Relaxed structures from a DFT study of C on B's site beside an adatom of H in free-standing monolayer h-BN

They can include metastable forms and reference structures, such as a clean host or a free molecule. Learned potentials proposed many of the starting structures, and made any amorphous part.

A slab (B80CHN81, charge +2), relaxed in HSE06:
163
Lattice="22.4557 0 0 -11.2278 19.4472 0 0 0 16" pbc="T T F"
H 8.735 16.579 7.189
N 8.758 16.592 8.219
B 8.744 15.06 8.521
B 7.438 17.328 8.534
B 10.066 17.327 8.509
B 19.976 0.034 8.63
N 7.5 14.412 8.594
N 9.989 14.408 8.605
B 6.235 15.124 8.617
B 11.244 15.108 8.623
N 6.254 16.579 8.611
N 11.235 16.579 8.605
N 7.519 18.736 8.629
N 10.061 18.773 8.589
C 0.028 0.02 8.657
B 2.514 0.033 8.714
B 17.464 0.02 8.708
N 0.014 1.368 8.689
N 2.506 1.447 8.725
N 17.476 1.445 8.742
N 19.971 1.44 8.686
B 1.282 2.161 8.718
B 3.772 2.178 8.747
B 18.704 2.177 8.726
B 21.204 2.158 8.697
N -1.23 3.575 8.721
N 1.25 3.58 8.731
N 18.723 3.599 8.746
B -2.488 4.321 8.738
B 0.011 4.322 8.731
B 2.509 4.323 8.747
N 0.008 5.749 8.741
N -2.484 5.751 8.748
B -1.24 6.483 8.746
B 1.257 6.482 8.749
B 1.254 10.806 8.749
B 3.75 10.804 8.743
B 6.244 10.798 8.74
B 8.74 10.793 8.742
N 1.257 12.249 8.747
N 3.754 12.25 8.727
N 6.248 12.248 8.707
N 8.741 12.246 8.699
N 11.235 12.248 8.719
N -6.237 12.254 8.749
N 13.726 12.253 8.737
B 7.491 12.947 8.673
B 9.99 12.941 8.682
B -7.48 12.97 8.738
B 2.501 12.968 8.735
B 4.996 12.962 8.701
B 12.485 12.957 8.712
N -7.491 14.422 8.728
N -4.992 14.416 8.749
N 2.507 14.413 8.734
N 5.006 14.415 8.673
N 12.476 14.417 8.679
B -8.726 15.135 8.705
B -6.232 15.134 8.74
B 3.744 15.131 8.71
N -8.746 16.596 8.706
N -6.244 16.581 8.741
N 3.755 16.575 8.724
B -9.973 17.296 8.672
B -7.475 17.3 8.728
B 4.981 17.301 8.695
N -7.501 18.741 8.731
N 5.008 18.735 8.725
N -10.034 18.776 8.678
B 5 0.013 8.751
B 7.493 0.008 8.776
B 9.986 0.007 8.791
B 12.479 0.008 8.79
B 14.971 0.012 8.765
N 4.998 1.447 8.757
N 7.492 1.446 8.783
N 9.988 1.446 8.8
N 12.483 1.446 8.802
N 14.979 1.446 8.783
B 6.255 2.17 8.775
B 8.744 2.168 8.796
B 11.234 2.167 8.806
B 13.724 2.169 8.8
B 16.215 2.173 8.772
N 3.751 3.604 8.755
N 6.246 3.606 8.78
N 8.741 3.606 8.801
N 11.236 3.606 8.811
N 13.731 3.606 8.806
N 16.226 3.604 8.782
B 5.007 4.331 8.77
B 7.498 4.328 8.793
B 9.989 4.326 8.808
B 12.481 4.327 8.81
B 14.973 4.329 8.796
B 17.466 4.331 8.768
N 2.501 5.754 8.753
N 4.998 5.764 8.773
N 7.494 5.766 8.793
N 9.988 5.766 8.807
N 12.483 5.766 8.808
N 14.978 5.766 8.795
N 17.474 5.763 8.772
B -3.736 6.484 8.761
B 3.753 6.483 8.763
B 6.249 6.485 8.782
B 8.742 6.484 8.798
B 11.236 6.484 8.805
B 13.729 6.486 8.799
B 16.223 6.488 8.783
N -3.734 7.921 8.761
N -1.239 7.918 8.751
N 1.255 7.918 8.752
N 3.75 7.921 8.762
N 6.246 7.925 8.776
N 8.741 7.926 8.789
N 11.236 7.926 8.795
N 13.73 7.927 8.79
N 16.225 7.926 8.777
B -4.983 8.646 8.767
B -2.488 8.645 8.756
B 0.008 8.644 8.751
B 2.503 8.643 8.755
B 4.998 8.642 8.764
B 7.494 8.64 8.775
B 9.989 8.639 8.784
B 12.483 8.642 8.786
B 14.977 8.646 8.779
N -4.985 10.088 8.761
N -2.489 10.085 8.755
N 0.008 10.084 8.752
N 2.504 10.085 8.75
N 4.999 10.085 8.751
N 7.493 10.086 8.755
N 9.988 10.086 8.762
N 12.482 10.087 8.768
N 14.976 10.089 8.767
B -6.231 10.808 8.759
B -3.736 10.808 8.757
B -1.241 10.807 8.754
B 11.237 10.795 8.752
B 13.731 10.803 8.758
N -1.241 12.249 8.755
N -3.74 12.251 8.755
B -4.985 12.971 8.751
B -2.49 12.97 8.756
B 0.006 12.969 8.753
N -2.492 14.413 8.759
N 0.008 14.412 8.758
B -3.737 15.133 8.757
B -1.243 15.132 8.763
B 1.252 15.132 8.753
N -3.743 16.575 8.761
N -1.243 16.573 8.772
N 1.256 16.573 8.764
B -4.983 17.296 8.755
B -2.49 17.294 8.772
B 0.004 17.294 8.776
B 2.495 17.295 8.757
N -4.993 18.736 8.761
N -2.492 18.734 8.781
N 0.007 18.733 8.788
N 2.506 18.734 8.774

A slab (B80CHN81, charge +1, net moment 1 μB), relaxed in HSE06:
163
Lattice="22.4557 0 0 -11.2278 19.4472 0 0 0 16" pbc="T T F"
B 7.485 0.001 7.238
B 9.98 0.001 7.231
B 12.476 0.001 7.231
B 14.971 0.001 7.237
N 7.483 1.441 7.243
N 9.98 1.441 7.234
N 12.476 1.441 7.233
N 14.973 1.441 7.241
B 8.735 2.162 7.239
B 11.228 2.162 7.234
B 13.721 2.162 7.237
N 8.732 3.601 7.24
N 11.228 3.601 7.236
N 13.724 3.601 7.238
N 16.22 3.6 7.249
B 7.488 4.323 7.244
B 9.981 4.322 7.237
B 12.475 4.322 7.236
B 14.968 4.323 7.241
N -2.493 5.754 7.238
N 0 5.753 7.238
N 2.493 5.754 7.241
N 4.989 5.76 7.243
N 7.485 5.761 7.241
N 9.98 5.762 7.237
N 12.476 5.762 7.236
N 14.971 5.761 7.237
N 17.466 5.76 7.239
B -3.743 6.481 7.234
B -1.248 6.481 7.233
B 1.248 6.481 7.234
B 3.744 6.481 7.238
B 6.24 6.483 7.239
B 8.734 6.483 7.238
B 11.228 6.482 7.236
B 13.722 6.483 7.235
B 16.216 6.483 7.235
N -3.742 7.919 7.228
N -1.247 7.917 7.226
N 1.247 7.917 7.228
N 3.742 7.919 7.232
N 6.238 7.922 7.235
N 8.733 7.923 7.237
N 11.228 7.923 7.236
N 13.723 7.923 7.233
N 16.218 7.922 7.23
B -4.991 8.643 7.227
B -2.496 8.642 7.225
B 0 8.642 7.225
B 2.496 8.642 7.228
B 4.991 8.643 7.232
B 7.486 8.643 7.235
B 9.981 8.642 7.237
B 12.475 8.642 7.235
B 14.97 8.643 7.231
N -4.991 10.083 7.225
N -2.496 10.082 7.223
N 0 10.081 7.223
N 2.496 10.082 7.225
N 4.991 10.083 7.23
N 7.486 10.084 7.235
N 9.981 10.084 7.239
N 12.475 10.084 7.237
N 14.97 10.084 7.23
B -6.239 10.803 7.227
B -3.743 10.803 7.223
B -1.248 10.803 7.222
B 1.248 10.803 7.224
B 3.743 10.803 7.227
B 6.239 10.803 7.232
B 8.733 10.802 7.238
B 11.228 10.801 7.242
B 13.723 10.802 7.235
N -6.241 12.247 7.228
N -3.745 12.245 7.223
N -1.248 12.244 7.222
N 1.248 12.244 7.224
N 3.745 12.245 7.226
N 6.241 12.247 7.232
N 8.734 12.246 7.242
N 13.722 12.246 7.24
B -7.486 12.964 7.235
B -4.991 12.965 7.225
B -2.496 12.965 7.222
B 0 12.965 7.223
B 2.496 12.965 7.225
B 4.991 12.965 7.229
B 7.487 12.964 7.238
N -7.491 14.411 7.238
N -4.995 14.408 7.226
N -2.497 14.407 7.223
N 0 14.406 7.223
N 2.498 14.407 7.225
N 4.995 14.408 7.229
N 7.491 14.411 7.241
B -6.239 15.125 7.233
B -3.744 15.126 7.225
B -1.248 15.126 7.223
B 1.248 15.126 7.224
B 3.744 15.126 7.227
B 6.239 15.125 7.236
N -6.246 16.571 7.238
N -3.747 16.569 7.227
N -1.249 16.568 7.225
N 1.249 16.568 7.225
N 3.747 16.569 7.228
N 6.246 16.571 7.24
B -4.991 17.288 7.234
B -2.496 17.287 7.227
B 0 17.287 7.226
B 2.496 17.287 7.228
B 4.991 17.288 7.235
N -4.998 18.729 7.241
N -2.498 18.728 7.231
N 0 18.728 7.229
N 2.499 18.728 7.231
N 4.998 18.729 7.24
B 2.497 0.009 7.317
B 4.989 0.001 7.258
B 17.467 0.001 7.257
B 19.959 0.009 7.316
N 0 1.407 7.348
N 2.492 1.439 7.333
N 4.986 1.44 7.27
N 17.469 1.44 7.268
N 19.964 1.439 7.331
B 1.257 2.158 7.316
B 3.753 2.167 7.291
B 6.242 2.163 7.254
B 16.213 2.163 7.252
B 18.703 2.167 7.289
B 21.199 2.158 7.316
N -1.241 3.585 7.266
N 1.242 3.585 7.267
N 3.74 3.598 7.27
N 6.236 3.6 7.253
N 18.716 3.598 7.267
B -2.496 4.32 7.255
B 0 4.321 7.256
B 2.496 4.32 7.258
B 4.994 4.325 7.255
B 17.461 4.325 7.251
N 11.228 12.246 7.25
B 9.98 12.96 7.253
B 12.476 12.96 7.252
N 9.982 14.409 7.269
N 12.474 14.409 7.268
B -8.735 15.126 7.256
B 8.735 15.126 7.257
B 11.228 15.113 7.29
N -8.744 16.579 7.267
N 8.744 16.579 7.267
N 11.228 16.57 7.332
B -7.486 17.287 7.256
B 7.486 17.287 7.256
B 9.987 17.28 7.316
B 12.469 17.28 7.316
N -10.009 18.744 7.349
N -7.502 18.73 7.267
N 7.502 18.73 7.267
N 10.009 18.744 7.349
C 0 0 7.64
H 0 0 8.778

A slab (B80CHN81, charge +1, net moment 1 μB), relaxed in HSE06:
163
Lattice="22.4557 0 0 -11.2278 19.4472 0 0 0 16" pbc="T T F"
C 0.013 0.008 7.225
B 11.226 2.162 7.247
B 13.719 2.163 7.247
N 11.228 3.601 7.229
N 13.723 3.602 7.233
B 9.98 4.322 7.232
B 12.473 4.323 7.224
B 14.967 4.324 7.243
N 9.98 5.762 7.22
N 12.476 5.762 7.217
N 14.971 5.762 7.242
B 8.733 6.482 7.231
B 11.227 6.482 7.215
B 13.722 6.483 7.229
N 8.733 7.923 7.226
N 11.228 7.923 7.215
N 13.723 7.923 7.235
B 7.486 8.641 7.244
B 9.981 8.641 7.22
B 12.476 8.642 7.227
N 7.486 10.083 7.247
N 9.981 10.084 7.228
N 12.476 10.084 7.238
B 8.733 10.799 7.242
B 11.229 10.799 7.238
B 4.987 0.004 7.343
B 7.484 0.002 7.315
B 9.979 0.001 7.288
B 12.473 0.002 7.273
B 14.967 0.004 7.287
B 17.456 0.009 7.34
N 2.496 1.441 7.341
N 4.988 1.441 7.326
N 7.484 1.441 7.297
N 9.98 1.441 7.266
N 12.476 1.441 7.251
N 14.972 1.442 7.265
N 17.468 1.441 7.306
B 3.751 2.166 7.331
B 6.241 2.163 7.304
B 8.733 2.162 7.271
B 16.21 2.166 7.274
B 18.7 2.172 7.312
N 3.742 3.599 7.328
N 6.237 3.601 7.29
N 8.732 3.601 7.252
N 16.219 3.601 7.26
N 18.715 3.599 7.302
B -2.492 4.317 7.335
B 2.497 4.317 7.347
B 4.994 4.323 7.305
B 7.487 4.322 7.264
B 17.462 4.326 7.28
N -2.491 5.752 7.338
N 2.494 5.754 7.343
N 4.99 5.76 7.298
N 7.485 5.762 7.252
N 17.467 5.76 7.285
B -3.741 6.48 7.315
B 3.744 6.48 7.318
B 6.239 6.482 7.271
B 16.217 6.484 7.266
N -3.741 7.919 7.323
N 1.248 7.918 7.349
N 3.742 7.919 7.313
N 6.238 7.922 7.265
N 16.219 7.922 7.275
B -4.99 8.643 7.305
B -2.494 8.642 7.344
B 2.496 8.641 7.331
B 4.991 8.641 7.287
B 14.97 8.643 7.26
N -4.991 10.083 7.318
N -2.495 10.082 7.349
N 2.496 10.082 7.327
N 4.991 10.083 7.287
N 14.97 10.084 7.273
B -6.238 10.804 7.303
B -3.743 10.804 7.339
B 1.248 10.803 7.34
B 3.744 10.802 7.308
B 6.238 10.801 7.27
B 13.724 10.802 7.262
N -6.241 12.248 7.319
N -3.744 12.245 7.347
N 1.249 12.245 7.337
N 3.746 12.246 7.31
N 6.241 12.246 7.281
N 8.734 12.245 7.26
N 11.228 12.245 7.254
N 13.722 12.246 7.28
B -7.486 12.967 7.31
B -4.991 12.966 7.34
B 0 12.965 7.344
B 2.496 12.964 7.324
B 4.992 12.963 7.302
B 7.487 12.959 7.283
B 9.981 12.955 7.269
B 12.477 12.959 7.274
N -7.492 14.413 7.332
N -2.497 14.407 7.35
N 0.001 14.407 7.337
N 2.499 14.407 7.323
N 4.996 14.409 7.317
N 7.491 14.409 7.315
N 9.982 14.407 7.301
N 12.474 14.408 7.296
B -8.735 15.13 7.33
B -6.239 15.128 7.348
B -3.744 15.127 7.35
B -1.248 15.127 7.339
B 1.248 15.126 7.325
B 3.744 15.126 7.32
B 6.239 15.123 7.332
B 8.736 15.112 7.337
B 11.232 15.108 7.307
N -3.747 16.569 7.344
N -1.248 16.568 7.326
N 1.25 16.568 7.312
N 3.749 16.57 7.318
B -4.991 17.289 7.347
B -2.496 17.288 7.328
B -0.001 17.288 7.309
B 2.494 17.288 7.304
B 4.989 17.289 7.334
N -4.998 18.729 7.337
N -2.498 18.728 7.311
N 0 18.728 7.289
N 2.498 18.729 7.285
N 4.997 18.73 7.318
B 2.493 0.013 7.359
N 0.004 1.396 7.372
N 19.963 1.438 7.358
B -1.238 2.154 7.367
B 1.258 2.152 7.361
N -1.239 3.581 7.365
N 1.243 3.584 7.368
B 0.004 4.319 7.367
N 0.001 5.753 7.363
B -1.246 6.48 7.354
B 1.249 6.48 7.353
N -1.247 7.917 7.355
B 0.001 8.641 7.354
N 0.001 10.081 7.352
B -1.247 10.803 7.353
N -1.247 12.244 7.353
B -2.495 12.965 7.352
N -4.995 14.409 7.35
N -8.746 16.583 7.359
N -6.245 16.572 7.356
N 6.249 16.572 7.362
N 8.745 16.575 7.415
N 11.227 16.569 7.354
B -9.982 17.298 7.363
B -7.485 17.291 7.361
B 7.481 17.284 7.407
N -7.502 18.731 7.363
N 7.5 18.733 7.417
N -10.017 18.752 7.37
B 19.919 0.04 7.456
B 9.994 17.23 7.454
N 10.039 18.76 7.748
H 10.093 18.791 8.785

A slab (B80CHN81, charge +2), relaxed in HSE06:
163
Lattice="22.4557 0 0 -11.2278 19.4472 0 0 0 16" pbc="T T F"
B 0.002 8.64 7.15
N -2.495 10.082 7.147
N 0 10.082 7.142
N 2.495 10.082 7.146
B -1.248 10.801 7.142
B 1.246 10.805 7.141
B 3.745 10.804 7.149
N -1.248 12.244 7.141
N 1.248 12.244 7.138
N 3.744 12.245 7.145
B -2.497 12.967 7.146
B 0.002 12.965 7.139
B 2.495 12.963 7.14
N -2.497 14.406 7.149
N 0 14.406 7.14
N 2.497 14.406 7.141
B -1.249 15.124 7.146
B 1.247 15.128 7.141
B 3.747 15.127 7.148
N 1.249 16.567 7.146
B 4.979 0.001 7.229
B 7.482 0 7.188
B 12.476 0.001 7.16
B 14.978 0 7.172
B 17.475 -0.002 7.21
N 4.986 1.439 7.246
N 7.482 1.44 7.195
N 9.98 1.44 7.172
N 12.477 1.44 7.165
N 14.973 1.44 7.18
N 17.47 1.439 7.229
B 6.235 2.158 7.217
B 8.73 2.162 7.183
B 11.23 2.16 7.169
B 13.724 2.158 7.172
B 16.219 2.161 7.2
N -1.241 3.585 7.232
N 1.241 3.584 7.236
N 3.739 3.598 7.241
N 6.235 3.6 7.211
N 8.732 3.6 7.184
N 11.228 3.601 7.171
N 13.724 3.601 7.174
N 16.221 3.6 7.196
N 18.717 3.598 7.23
B -2.49 4.314 7.213
B 0.001 4.314 7.214
B 2.49 4.311 7.22
B 4.987 4.322 7.214
B 7.486 4.321 7.192
B 9.979 4.319 7.176
B 12.475 4.323 7.171
B 14.974 4.321 7.181
B 17.467 4.319 7.201
N -2.492 5.754 7.182
N 0 5.754 7.182
N 2.492 5.754 7.188
N 4.988 5.759 7.191
N 7.484 5.761 7.183
N 9.98 5.762 7.175
N 12.476 5.762 7.171
N 14.972 5.761 7.174
N 17.467 5.76 7.181
B -3.738 6.478 7.174
B -1.247 6.475 7.171
B 1.246 6.479 7.174
B 3.742 6.478 7.181
B 6.236 6.48 7.181
B 8.731 6.484 7.176
B 11.23 6.483 7.172
B 13.723 6.48 7.171
B 16.219 6.483 7.172
N -3.741 7.919 7.16
N -1.247 7.919 7.155
N 1.247 7.918 7.157
N 3.741 7.919 7.165
N 6.237 7.922 7.171
N 8.732 7.923 7.174
N 11.228 7.923 7.174
N 13.723 7.923 7.17
N 16.219 7.922 7.165
B -4.99 8.64 7.16
B -2.495 8.642 7.153
B 2.494 8.639 7.155
B 4.988 8.643 7.163
B 7.487 8.644 7.171
B 9.979 8.642 7.176
B 12.474 8.645 7.175
B 14.973 8.644 7.168
N -4.99 10.084 7.157
N 4.991 10.083 7.156
N 7.486 10.085 7.17
N 9.98 10.085 7.182
N 12.475 10.085 7.182
N 14.97 10.085 7.171
B -6.239 10.807 7.165
B -3.741 10.804 7.151
B 6.238 10.804 7.162
B 8.732 10.807 7.179
B 11.23 10.806 7.19
B 13.722 10.804 7.182
N -6.24 12.247 7.17
N -3.744 12.245 7.152
N 6.24 12.247 7.163
N 8.734 12.247 7.189
N 11.228 12.247 7.209
N 13.722 12.247 7.194
B -7.486 12.969 7.187
B -4.992 12.965 7.162
B 4.991 12.968 7.153
B 7.49 12.969 7.179
B 9.98 12.966 7.211
B 12.474 12.968 7.215
N -7.49 14.412 7.198
N -4.993 14.408 7.167
N 4.994 14.408 7.154
N 7.491 14.412 7.185
N 9.982 14.41 7.239
N 12.474 14.41 7.245
B -8.738 15.133 7.229
B -6.243 15.13 7.186
B -3.743 15.127 7.16
B 6.241 15.128 7.171
B 8.737 15.135 7.217
N -8.743 16.58 7.247
N -6.245 16.57 7.196
N -3.747 16.568 7.168
N -1.249 16.567 7.152
N 3.747 16.568 7.153
N 6.245 16.57 7.178
N 8.744 16.58 7.231
B -7.49 17.29 7.228
B -4.995 17.287 7.186
B -2.499 17.288 7.163
B 0.002 17.287 7.151
B 2.497 17.285 7.151
B 4.994 17.289 7.168
B 7.494 17.291 7.21
N -7.503 18.729 7.247
N -4.998 18.728 7.198
N -2.499 18.727 7.171
N 0 18.727 7.157
N 2.499 18.727 7.159
N 4.999 18.728 7.18
N 7.503 18.729 7.228
B -1.25 19.445 7.166
B 2.481 0.003 7.323
B 19.975 0.004 7.309
N 2.493 1.439 7.343
N 19.963 1.439 7.334
B 1.243 2.147 7.317
B 21.212 2.145 7.312
B 3.743 2.161 7.278
B 18.715 2.161 7.265
B 11.229 15.126 7.277
N 11.228 16.569 7.343
B 9.99 17.296 7.314
B 12.464 17.297 7.323
N 0 1.409 7.372
N -10.008 18.743 7.378
N 10.007 18.743 7.37
C -0.001 0 7.752
H 22.451 0.002 8.862

A slab (B80CHN81), relaxed in HSE06:
163
Lattice="22.4557 0 0 -11.2278 19.4472 0 0 0 16" pbc="T T F"
H 9.987 17.397 7.007
B 9.999 17.281 8.233
N 8.736 16.57 8.71
N 11.242 16.554 8.701
B 2.47 0.011 8.838
B 19.985 0.015 8.827
N 9.983 14.405 8.811
B 11.228 15.133 8.816
B 8.738 15.15 8.814
B 7.516 17.27 8.81
B 12.434 17.266 8.802
N 7.522 18.732 8.81
N -10.048 18.765 8.785
N 10.058 18.791 8.75
C 11.207 19.444 8.812
B 4.973 0 8.877
B 7.478 -0.001 8.896
B 9.98 -0.001 8.911
B 12.481 -0.002 8.924
N 0.002 1.38 8.894
N 2.492 1.44 8.866
N 4.984 1.44 8.875
N 7.482 1.44 8.893
N 9.98 1.44 8.912
N 12.479 1.44 8.926
N 14.977 1.439 8.925
N 17.475 1.439 8.91
N 19.966 1.444 8.91
B 1.255 2.143 8.895
B 21.201 2.145 8.916
B 3.747 2.163 8.88
B 6.237 2.16 8.889
B 8.733 2.16 8.906
B 11.23 2.16 8.924
B 13.728 2.159 8.933
B 16.223 2.158 8.929
B 18.709 2.164 8.925
N -1.238 3.581 8.94
N 1.24 3.578 8.919
N 3.74 3.598 8.9
N 6.236 3.6 8.901
N 8.732 3.6 8.917
N 11.229 3.6 8.934
N 13.726 3.6 8.946
N 16.223 3.599 8.95
N 18.717 3.6 8.949
B 0 4.313 8.935
B 2.492 4.313 8.915
B 4.991 4.322 8.908
B 7.486 4.322 8.917
B 9.982 4.322 8.933
B 12.478 4.321 8.948
N 0.001 5.751 8.942
N 2.492 5.751 8.928
N 4.989 5.76 8.925
N 7.485 5.761 8.934
N 9.981 5.762 8.949
B 1.247 6.477 8.938
B 3.742 6.479 8.932
B 6.239 6.483 8.937
B 8.734 6.484 8.949
N 1.247 7.916 8.944
N 3.741 7.918 8.945
B 0 8.64 8.948
B 2.495 8.641 8.948
N 0 10.08 8.95
N -1.248 12.244 8.949
N 8.734 12.247 8.936
N 11.229 12.247 8.945
B 0 12.965 8.948
B 7.49 12.974 8.944
B 9.981 12.975 8.898
N -2.498 14.407 8.941
N 0 14.406 8.943
N 7.49 14.411 8.921
N 12.476 14.407 8.932
B -3.747 15.127 8.94
B -1.249 15.126 8.936
B 1.25 15.126 8.945
B 6.247 15.129 8.932
B 13.711 15.133 8.94
N -8.75 16.584 8.915
N -6.251 16.573 8.929
N -3.75 16.569 8.923
N -1.25 16.568 8.925
N 1.25 16.567 8.937
N 3.75 16.568 8.944
N 6.249 16.57 8.913
B -7.503 17.287 8.906
B -5 17.287 8.914
B -2.499 17.287 8.917
B 0.002 17.286 8.926
B 2.503 17.285 8.936
B 5.006 17.284 8.923
N -7.517 18.733 8.866
N -5.005 18.73 8.894
N -2.501 18.728 8.906
N 0.001 18.727 8.92
N 2.504 18.727 8.928
N 5.009 18.729 8.903
B 3.757 19.444 8.919
B 6.263 19.441 8.874
B -2.492 4.313 8.95
B 14.973 4.321 8.956
B 17.466 4.322 8.956
N -2.491 5.753 8.957
N 12.477 5.762 8.964
N 14.973 5.761 8.97
N 17.468 5.76 8.967
B -3.74 6.479 8.964
B -1.246 6.477 8.951
B 11.229 6.484 8.963
B 13.724 6.483 8.974
B 16.219 6.483 8.973
N -3.74 7.919 8.967
N -1.247 7.917 8.952
N 6.237 7.922 8.952
N 8.733 7.923 8.962
N 11.229 7.923 8.975
N 13.724 7.923 8.986
N 16.22 7.922 8.981
B -4.989 8.643 8.976
B -2.494 8.641 8.959
B 4.99 8.643 8.954
B 7.486 8.646 8.962
B 9.981 8.647 8.97
B 12.476 8.646 8.985
B 14.971 8.645 8.988
N -4.99 10.083 8.977
N -2.495 10.082 8.958
N 2.495 10.081 8.955
N 4.99 10.083 8.964
N 7.486 10.085 8.968
N 9.981 10.085 8.968
N 12.476 10.085 8.988
N 14.971 10.084 8.993
B -6.239 10.806 8.985
B -3.743 10.805 8.966
B -1.248 10.803 8.952
B 1.248 10.803 8.953
B 3.744 10.805 8.962
B 6.239 10.808 8.967
B 8.734 10.81 8.959
B 11.228 10.809 8.969
B 13.723 10.807 8.991
N -6.239 12.248 8.983
N -3.744 12.246 8.962
N 1.247 12.244 8.954
N 3.743 12.244 8.967
N 6.24 12.247 8.967
N 13.723 12.247 8.987
B -7.489 12.97 8.982
B -4.993 12.967 8.968
B -2.497 12.966 8.951
B 2.497 12.965 8.959
B 4.994 12.968 8.966
B 12.474 12.969 8.958
N -7.491 14.413 8.968
N -4.995 14.409 8.956
N 2.497 14.406 8.956
N 4.993 14.407 8.96
B -6.246 15.129 8.953
B 3.749 15.126 8.955

A slab (B80CHN81), relaxed in HSE06:
163
Lattice="22.4557 0 0 -11.2278 19.4472 0 0 0 16" pbc="T T F"
H 9.985 17.406 7.004
B 9.998 17.284 8.229
N 8.735 16.571 8.702
N 11.241 16.554 8.691
B 19.985 0.014 8.828
N 9.982 14.405 8.788
B 8.738 15.15 8.8
B 11.228 15.133 8.798
B 7.516 17.27 8.806
B 12.433 17.266 8.802
N 7.522 18.732 8.808
N -10.048 18.765 8.796
N 10.058 18.791 8.753
C 11.206 19.443 8.823
B 2.47 0.01 8.86
B 4.973 -0.001 8.91
B 7.477 -0.002 8.933
B 9.979 -0.002 8.941
N 0.001 1.379 8.91
N 2.491 1.439 8.897
N 4.984 1.439 8.912
N 7.481 1.439 8.928
N 9.98 1.439 8.935
N 12.478 1.439 8.934
N 14.977 1.439 8.923
N 17.474 1.439 8.905
N 19.965 1.444 8.913
B 1.254 2.142 8.923
B 21.2 2.144 8.928
B 3.746 2.162 8.917
B 6.237 2.16 8.925
B 8.732 2.159 8.932
B 11.23 2.159 8.935
B 13.727 2.158 8.931
B 16.222 2.157 8.923
B 18.709 2.163 8.925
N 3.739 3.597 8.94
N 6.235 3.599 8.935
N 8.732 3.6 8.936
N 11.229 3.6 8.937
N 13.725 3.599 8.937
N 16.222 3.599 8.941
B 4.991 4.321 8.945
B 7.486 4.321 8.94
B 9.981 4.321 8.939
B 12.477 4.32 8.94
B 14.972 4.32 8.944
N 9.98 5.761 8.946
N 12.476 5.761 8.948
B 11.228 6.483 8.949
N 9.98 10.084 8.944
B 8.733 10.809 8.943
B 11.227 10.809 8.941
N 8.734 12.246 8.916
N 11.228 12.246 8.915
B 7.489 12.974 8.935
B 9.98 12.975 8.873
B 12.473 12.968 8.934
N 7.49 14.41 8.912
N 12.476 14.406 8.913
B 6.247 15.129 8.932
B 13.711 15.132 8.933
N -8.751 16.583 8.916
N 6.248 16.569 8.912
B -7.504 17.287 8.922
B -5.001 17.287 8.946
B 5.005 17.283 8.928
N -7.518 18.732 8.89
N -5.006 18.729 8.929
N -2.501 18.727 8.943
N 0.001 18.727 8.947
N 2.503 18.727 8.941
N 5.008 18.728 8.904
B 1.253 19.445 8.941
B 3.756 19.443 8.923
B 6.263 19.441 8.872
N -1.239 3.58 8.958
N 1.239 3.578 8.953
N 18.716 3.599 8.951
B 0 4.313 8.964
B 2.492 4.312 8.954
B 17.465 4.321 8.952
B 19.963 4.313 8.962
N 0 5.75 8.977
N -2.491 5.752 8.975
N 2.491 5.75 8.97
N 4.988 5.759 8.96
N 7.484 5.761 8.951
N 14.972 5.76 8.954
N 17.467 5.76 8.964
B -3.741 6.478 8.974
B -1.247 6.477 8.98
B 1.247 6.477 8.979
B 3.741 6.478 8.971
B 6.238 6.483 8.96
B 8.733 6.483 8.951
B 13.723 6.482 8.955
B 16.218 6.482 8.964
N -3.741 7.918 8.981
N -1.247 7.916 8.987
N 1.247 7.916 8.988
N 3.741 7.917 8.982
N 6.237 7.921 8.97
N 8.733 7.922 8.956
N 11.228 7.923 8.954
N 13.724 7.922 8.963
N 16.219 7.922 8.972
B -4.99 8.642 8.98
B -2.495 8.64 8.986
B 0 8.64 8.99
B 2.495 8.64 8.988
B 4.99 8.643 8.98
B 7.486 8.645 8.964
B 9.981 8.646 8.952
B 12.475 8.645 8.959
B 14.97 8.644 8.971
N -4.99 10.083 8.985
N -2.495 10.081 8.99
N -0.001 10.08 8.994
N 2.494 10.08 8.995
N 4.99 10.082 8.986
N 7.485 10.084 8.964
N 12.476 10.084 8.959
N 14.971 10.084 8.977
B -6.239 10.805 8.983
B -3.744 10.804 8.989
B -1.248 10.803 8.993
B 1.248 10.803 8.996
B 3.743 10.804 8.992
B 6.239 10.807 8.974
B 13.722 10.806 8.968
N -6.24 12.247 8.984
N -3.745 12.245 8.989
N -1.249 12.243 8.992
N 1.247 12.243 8.996
N 3.743 12.244 8.993
N 6.239 12.246 8.97
N 13.723 12.246 8.966
B -4.994 12.966 8.985
B -2.497 12.965 8.988
B 0 12.964 8.992
B 2.497 12.965 8.993
B 4.993 12.967 8.98
B 14.966 12.969 8.974
N -7.492 14.412 8.967
N -4.996 14.409 8.979
N -2.499 14.406 8.981
N -0.001 14.405 8.985
N 2.497 14.405 8.987
N 4.993 14.406 8.971
B -6.246 15.128 8.967
B -3.748 15.126 8.973
B -1.249 15.126 8.977
B 1.25 15.125 8.981
B 3.749 15.126 8.974
N -6.252 16.572 8.951
N -3.751 16.569 8.959
N -1.25 16.567 8.965
N 1.25 16.567 8.968
N 3.75 16.567 8.959
B -2.5 17.286 8.955
B 0.001 17.285 8.96
B 2.502 17.285 8.956
